Relaxed structures: Fr2GeAs2

One point defect at a time was put into Fr2GeAs2: As vacancy; Ge interstitial. The perfect cell has 30 atoms. Its lattice was held, and the atoms relaxed.

Fr2GeAs2 (C2/c), relaxed in PBEsol:
{"group": "C2/c", "cell": {"a": 10.126, "b": 14.708, "c": 6.613, "beta": 130.78}, "sites": [["As", "8f", 0.1605, 0.0927, 0.1599], ["Fr", "8f", 0.1715, 0.3544, 0.1725], ["Ge", "4e", 0, 0.0004, 0.25]]}

A neutral As vacancy in Fr2GeAs2 (C2/c), 30-atom cell, spin-polarized, relaxed in PBEsol:
29
Lattice="-3.8339 7.3542 -3.3065 -3.8339 -7.3542 -3.3065 -7.6678 0 13.2261" pbc="T T T"
Ge -7.526 0.125 -4.866
Fr -5.222 -2.168 -3.342
Ge -7.633 -0.071 -1.658
Fr -6.322 -5.32 0.018
As -6.452 -1.456 0.034
As -8.901 1.326 -0.011
As -1.314 1.33 0.002
As -5.057 5.967 -0.027
Fr -2.47 -2.088 0.051
Fr -5.144 2.147 0.067
Ge -7.637 0 1.641
Fr -8.988 -5.197 3.295
Fr -5.15 -2.171 3.349
As -8.904 -1.336 3.295
As -6.405 1.353 3.301
Fr -10.182 2.152 3.288
Fr -6.368 5.186 3.336
Ge -7.664 0.011 4.952
Fr -12.837 2.152 6.515
As -10.3 -5.975 6.601
Fr -10.204 -2.126 6.594
As -14.141 -1.377 6.587
As -6.444 -1.35 6.612
As -8.901 1.378 6.597
Fr -9.005 5.231 6.594
Ge -7.69 0.002 8.259
As -8.946 -1.328 9.919
Fr -10.087 2.212 9.907
Ge -7.694 0.019 11.592

A neutral As vacancy in Fr2GeAs2 (C2/c), 30-atom cell, spin-polarized, relaxed in r2SCAN:
29
Lattice="-3.9136 7.4827 -3.3363 -3.9136 -7.4827 -3.3363 -7.8271 0 13.3453" pbc="T T T"
Ge -7.634 0.191 -4.95
Fr -5.303 -2.184 -3.389
Ge -7.827 -0.136 -1.583
Fr -6.445 -5.408 0.001
As -9.074 1.289 0.021
As -1.32 1.333 -0.027
Fr -5.245 2.166 0.035
As -5.069 6.135 -0.035
Fr -2.496 -2.127 0.052
As -6.628 -1.492 0.08
Ge -7.802 -0.022 1.687
Fr -9.16 -5.283 3.329
As -9.065 -1.341 3.347
As -6.557 1.326 3.333
Fr -10.411 2.189 3.331
Fr -5.233 -2.223 3.394
Fr -6.541 5.232 3.395
Ge -7.822 0.005 5.003
As -10.552 -6.106 6.644
Fr -10.446 -2.162 6.649
As -14.464 -1.348 6.617
As -9.053 1.376 6.644
Fr -13.093 2.218 6.552
As -6.615 -1.348 6.674
Fr -9.207 5.319 6.665
Ge -7.858 0.009 8.325
As -9.125 -1.306 9.983
Fr -10.32 2.277 9.977
Ge -7.871 0.025 11.672

A neutral Ge interstitial in Fr2GeAs2 (C2/c), 30-atom cell, relaxed in PBEsol:
{"group": "C2", "cell": {"a": 10.126, "b": 14.708, "c": 15.288, "beta": 100.67}, "sites": [["As", "4c", 0.0015, 0.0036, 0.1357], ["As", "4c", 0.036, 0.3198, 0.6347], ["As", "4c", 0.0954, 0.499, 0.1773], ["As", "4c", 0.1607, 0.8223, 0.7095], ["As", "4c", 0.1856, 0.5054, 0.462], ["As", "4c", 0.2262, 0.3491, 0.0039], ["Fr", "4c", 0.0189, 0.248, 0.1586], ["Fr", "4c", 0.0442, 0.054, 0.6425], ["Fr", "4c", 0.1261, 0.773, 0.1914], ["Fr", "4c", 0.1507, 0.5586, 0.6893], ["Fr", "4c", 0.1987, 0.769, 0.4812], ["Fr", "4c", 0.2314, 0.5973, 0.9612], ["Ge", "2a", 0, 0.4392, 0], ["Ge", "2a", 0, 0.9058, 0], ["Ge", "2b", 0, 0.4142, 0.5], ["Ge", "4c", 0.1475, 0.4124, 0.3236], ["Ge", "4c", 0.1991, 0.9173, 0.8478]]}

A neutral Ge interstitial in Fr2GeAs2 (C2/c), 30-atom cell, relaxed in r2SCAN:
{"group": "C2", "cell": {"a": 10.285, "b": 14.965, "c": 15.471, "beta": 100.06}, "sites": [["As", "4c", 0.0049, 0.0015, 0.8677], ["As", "4c", 0.0342, 0.322, 0.6336], ["As", "4c", 0.1012, 0.4996, 0.1831], ["As", "4c", 0.1659, 0.8236, 0.7121], ["As", "4c", 0.1832, 0.5024, 0.4615], ["As", "4c", 0.219, 0.3505, 0.0064], ["Fr", "4c", 0.0157, 0.2465, 0.1582], ["Fr", "4c", 0.0451, 0.0542, 0.6434], ["Fr", "4c", 0.1276, 0.7741, 0.1922], ["Fr", "4c", 0.1522, 0.5588, 0.6894], ["Fr", "4c", 0.1988, 0.7669, 0.4819], ["Fr", "4c", 0.2302, 0.599, 0.9599], ["Ge", "2a", 0, 0.4413, 0], ["Ge", "2a", 0, 0.9042, 0], ["Ge", "2b", 0, 0.4133, 0.5], ["Ge", "4c", 0.1472, 0.4121, 0.3243], ["Ge", "4c", 0.2021, 0.9175, 0.8483]]}
